Relaxed surfaces of RbO4Sc19Zr4 (P-6m2)

Miller indices refer to the conventional cell with roughly a = 3.3 Å, c = 64.4 Å. A slab's termination, or an adsorbate's site, needn't be the most stable one. Unless it was free, the lattice is the bulk crystal's, which may come from another functional.

A (10-16) slab (16 O, 4 Rb, 76 Sc and 16 Zr atoms, net moment 28.1 μB), relaxed in r2SCAN with the first 42 atoms held:
112
Lattice="3.2593 0 0 0 66.506 0 0 0 26.7156" pbc="T T F"
Sc 0 43.227 11.549
Sc 1.63 54.132 11.502
Sc 0 21.362 11.629
Sc 1.63 32.295 11.589
Sc 1.63 10.457 11.677
Sc 0 51.295 11.728
Sc 1.63 62.242 11.692
O 1.63 3.476 11.784
Sc 1.63 18.504 11.85
Sc 0 29.436 11.81
Sc 1.63 40.371 11.77
Sc 0 7.604 11.898
O 0 1.091 12.129
O 0 60.874 12.304
Zr 1.63 37.403 12.935
Zr 0 48.341 12.896
Sc 1.63 59.258 12.852
Zr 1.63 15.53 13.012
Zr 0 26.467 12.974
Sc 0 4.612 13.056
Sc 1.63 45.607 13.149
Sc 0 56.506 13.1
Sc 1.63 23.739 13.228
Sc 0 34.674 13.189
Sc 1.63 1.868 13.307
Sc 0 12.815 13.27
Rb 0 65.069 13.409
O 1.63 62.78 13.779
Sc 0 53.413 14.232
Sc 0 31.576 14.319
Sc 1.63 42.508 14.279
Sc 0 9.739 14.406
Sc 1.63 20.643 14.359
Sc 0 61.524 14.421
O 0 2.757 14.514
Sc 1.63 28.717 14.539
Sc 0 39.653 14.5
Sc 1.63 50.576 14.458
Sc 1.63 6.886 14.628
Sc 0 17.785 14.579
O 1.63 0.372 14.858
O 1.63 60.155 15.034
Rb 0 0.068 7.534
O 1.63 64.125 8.487
Sc 0 32.99 8.942
Sc 1.63 43.921 8.901
Sc 0 54.812 8.859
Sc 0 11.229 9.025
Sc 1.63 22.06 8.982
Sc 0 41.17 9.13
Sc 1.63 52.054 9.073
Sc 0 63.054 9.074
Sc 0 19.31 9.211
Sc 1.63 30.238 9.171
Sc 1.63 8.523 9.281
O 1.63 1.544 9.49
O 0 4.239 9.581
O 1.63 61.554 9.648
Sc 1.63 5.134 10.249
Sc 0 59.976 10.2
Zr 1.63 49.077 10.307
Sc 0 2.366 10.404
Zr 0 16.308 10.427
Zr 1.63 27.224 10.392
Zr 0 38.158 10.353
Sc 1.63 57.214 10.425
Sc 1.63 35.332 10.517
Sc 0 46.261 10.483
Sc 1.63 13.506 10.606
Sc 0 24.399 10.557
Rb 1.63 65.757 10.693
O 0 63.477 11.056
Sc 0 58.478 15.539
Zr 1.63 47.61 15.727
Sc 1.63 3.969 15.756
Zr 1.63 25.773 15.819
Zr 0 36.706 15.778
Zr 0 14.838 15.858
Sc 1.63 33.935 15.924
Sc 0 44.864 15.89
Sc 1.63 55.763 15.863
Sc 0 1.183 15.964
Sc 1.63 12.076 16.009
Sc 0 23.002 15.963
O 0 61.951 16.528
Rb 1.63 64.219 16.648
Sc 0 41.828 16.947
Sc 1.63 52.719 16.917
Sc 0 19.962 17.024
Sc 1.63 30.894 16.984
Sc 1.63 60.679 16.992
O 1.63 2.182 17.113
Sc 1.63 9.052 17.078
Sc 1.63 38.972 17.241
Sc 0 49.88 17.22
Sc 1.63 17.109 17.323
Sc 0 28.042 17.281
Sc 0 6.183 17.357
O 0 66.339 17.605
O 0 59.369 17.687
Sc 1.63 57.889 18.13
Zr 0 46.83 18.229
Zr 0 24.952 18.314
Zr 1.63 35.885 18.274
Sc 0 3.309 18.395
Zr 1.63 14.038 18.356
Sc 1.63 44.206 18.547
Sc 0 55.102 18.498
Sc 1.63 0.644 18.595
Sc 1.63 22.339 18.62
Sc 0 33.271 18.58
Sc 0 11.425 18.666

A (10-11) slab (16 O, 4 Rb, 76 Sc and 16 Zr atoms, net moment 29.5 μB), relaxed in r2SCAN with the first 60 atoms held:
112
Lattice="3.2593 0 0 1.6296 64.3755 0 0 0 30.3507" pbc="T T F"
Sc 3.259 10.886 12.195
Sc 3.259 55.818 12.283
Zr 3.259 16.126 12.425
Sc 3.259 61.002 12.511
Sc 3.259 21.409 12.657
Sc 1.63 2.961 12.789
Zr 3.259 26.683 12.888
Sc 1.63 8.145 13.016
Sc 3.259 31.961 13.12
Sc 1.63 13.528 13.253
Zr 3.259 37.238 13.351
O 1.63 59.794 13.4
Sc 1.63 18.662 13.478
Sc 3.259 42.513 13.583
Rb 1.63 64.128 13.59
Sc 1.63 24.071 13.715
O 3.259 4.086 13.78
Zr 3.259 47.795 13.815
Sc 1.63 29.214 13.941
Sc 3.259 53.036 14.045
Sc 1.63 34.625 14.178
Sc 3.259 58.332 14.277
Sc 1.63 39.769 14.404
O 3.259 61.97 14.437
O 1.63 1.828 14.623
Sc 1.63 45.177 14.642
Sc 1.63 5.466 14.782
Sc 1.63 50.311 14.867
Sc 1.63 10.762 15.015
Sc 1.63 55.694 15.103
Zr 1.63 16.003 15.245
Sc 1.63 60.878 15.331
Sc 1.63 21.285 15.477
Sc 3.259 2.837 15.609
Zr 1.63 26.56 15.708
Sc 3.259 8.021 15.836
Sc 1.63 31.837 15.94
Sc 3.259 13.404 16.072
Zr 1.63 37.115 16.171
O 3.259 59.67 16.219
Sc 3.259 18.538 16.298
Sc 1.63 42.389 16.403
Rb 3.259 64.004 16.41
Sc 3.259 23.947 16.535
O 1.63 3.963 16.6
Zr 1.63 47.672 16.635
Sc 3.259 29.09 16.761
Sc 1.63 52.912 16.865
Sc 3.259 34.502 16.998
Sc 1.63 58.208 17.097
Sc 3.259 39.645 17.224
O 1.63 61.846 17.257
O 3.259 1.704 17.443
Sc 3.259 45.053 17.461
Sc 3.259 5.343 17.602
Sc 3.259 50.187 17.687
Sc 3.259 10.638 17.835
Sc 3.259 55.571 17.923
Zr 3.259 15.879 18.065
Sc 3.259 60.755 18.151
Rb 3.259 0.015 7.496
O 3.259 62.203 8.977
O 1.63 2.074 9.165
Sc 1.63 61.268 9.781
Sc 3.259 2.935 10.046
O 3.259 59.923 10.646
Zr 1.63 37.387 10.737
Rb 3.259 64.254 10.726
Sc 1.63 42.649 10.822
O 1.63 4.2 11.026
Zr 1.63 47.907 11.143
Sc 1.63 53.19 11.278
Sc 3.259 34.813 11.39
Sc 1.63 58.494 11.52
O 1.63 62.109 11.625
Sc 3.259 39.931 11.656
O 3.259 1.936 11.81
Sc 3.259 45.276 11.886
Sc 3.259 5.545 12.023
Sc 3.259 50.448 12.102
Sc 1.63 2.771 18.277
Sc 3.259 21.153 18.336
Zr 3.259 26.389 18.54
Sc 1.63 7.877 18.701
Sc 3.259 31.785 18.829
Zr 3.259 37.005 18.813
Sc 1.63 13.259 18.945
O 1.63 59.552 19.003
Sc 1.63 18.427 19.185
Sc 3.259 42.261 19.205
O 3.259 3.838 19.337
Zr 3.259 47.542 19.27
Sc 1.63 23.776 19.416
Sc 1.63 28.969 19.602
Sc 3.259 52.763 19.652
Sc 3.259 58.16 19.739
Sc 1.63 34.412 19.874
Sc 1.63 39.454 19.995
Sc 1.63 5.124 20.224
Sc 1.63 45.006 20.238
Sc 1.63 49.985 20.472
Sc 1.63 10.521 20.646
Sc 1.63 55.493 20.644
Zr 1.63 15.77 20.716
Sc 1.63 21.023 21.141
Zr 1.63 26.294 21.178
Sc 3.259 7.696 21.404
Sc 1.63 31.407 21.577
Sc 3.259 13.217 21.717
Sc 3.259 18.22 21.949
Sc 3.259 23.766 22.183
Sc 3.259 28.75 22.37

A (10-14) slab (16 O, 4 Rb, 76 Sc and 16 Zr atoms, net moment 31.9 μB), relaxed in r2SCAN with the first 48 atoms held:
112
Lattice="3.2593 0 0 0 65.2971 0 0 0 29.2422" pbc="T T F"
Sc 0 1.821 12.165
Sc 1.63 41.913 12.517
Sc 0 57.996 12.475
Rb 1.63 63.833 12.544
Sc 1.63 9.756 12.603
Zr 0 25.819 12.557
Sc 1.63 23.121 13.039
Sc 0 39.085 12.976
Sc 1.63 55.274 12.952
Sc 0 6.932 13.063
O 0 61.583 13.104
O 1.63 2.808 13.294
Zr 1.63 47.121 13.431
Zr 1.63 14.923 13.51
Sc 0 31.022 13.471
O 0 0.46 13.837
Sc 1.63 60.385 13.849
Sc 1.63 28.192 13.929
Sc 0 44.417 13.912
Sc 0 12.239 13.994
Sc 1.63 52.287 14.338
Sc 1.63 20.131 14.424
Zr 0 36.225 14.384
Sc 0 4.047 14.467
O 0 59.072 14.574
Sc 0 49.479 14.8
Sc 1.63 1.333 14.945
Sc 0 17.301 14.883
Sc 1.63 33.527 14.866
Zr 1.63 25.331 15.337
Sc 0 41.425 15.297
Sc 1.63 57.508 15.255
Rb 0 63.345 15.324
Sc 0 9.268 15.383
Sc 0 54.786 15.732
Sc 1.63 6.444 15.843
Sc 0 22.633 15.819
Sc 1.63 38.597 15.756
O 1.63 61.095 15.884
O 0 2.32 16.074
Zr 0 46.633 16.211
Zr 0 14.435 16.29
Sc 1.63 30.534 16.251
Sc 0 59.897 16.629
O 1.63 65.269 16.617
Sc 0 27.703 16.709
Sc 1.63 43.929 16.692
Sc 1.63 11.751 16.774
Zr 1.63 15.915 8.092
Sc 0 13.273 8.43
O 0 1.109 8.633
Sc 1.63 21.121 8.874
Rb 0 63.785 8.908
Zr 0 37.224 8.962
Sc 0 4.868 9.168
Sc 1.63 34.576 9.298
Sc 1.63 1.913 9.365
Sc 0 18.317 9.364
Sc 0 10.251 9.84
Sc 0 42.421 9.792
Zr 1.63 26.284 9.95
Sc 1.63 7.389 10.328
Sc 0 23.578 10.306
Sc 1.63 39.622 10.254
O 1.63 61.946 10.425
O 0 3.328 10.605
Zr 0 15.453 10.66
Sc 1.63 31.54 10.695
Zr 0 47.55 10.802
O 1.63 0.948 11.187
Sc 1.63 12.74 11.184
Sc 0 28.681 11.216
Sc 1.63 44.866 11.191
Sc 0 60.949 11.188
Zr 1.63 36.751 11.509
Sc 0 20.634 11.58
Sc 0 52.8 11.615
Sc 1.63 4.542 11.743
O 1.63 59.533 11.853
Sc 0 34.015 12.039
Sc 1.63 17.803 12.093
Sc 1.63 49.985 12.06
Zr 1.63 35.763 16.98
Sc 0 51.767 17.145
Sc 1.63 3.543 17.221
Sc 0 19.641 17.182
O 1.63 58.518 17.27
Sc 1.63 16.771 17.631
Sc 1.63 48.978 17.644
Sc 0 0.884 17.693
Sc 0 33.025 17.667
Zr 0 24.858 17.928
Sc 0 56.886 17.964
Sc 1.63 8.726 18.071
Sc 1.63 40.93 18.056
O 1.63 1.951 18.386
Sc 0 38.043 18.474
Sc 0 6.127 18.568
Sc 1.63 22.23 18.571
Sc 1.63 54.203 18.555
O 0 60.428 18.664
Zr 1.63 46.142 18.805
Sc 0 29.862 18.968
Sc 1.63 59.186 19.237
Rb 1.63 62.629 19.301
Sc 1.63 27.125 19.43
Sc 0 43.509 19.445
Sc 1.63 51.232 19.901
O 0 57.934 20.012
Sc 0 48.37 20.364
Sc 1.63 56.52 20.603
Sc 0 53.777 21.237
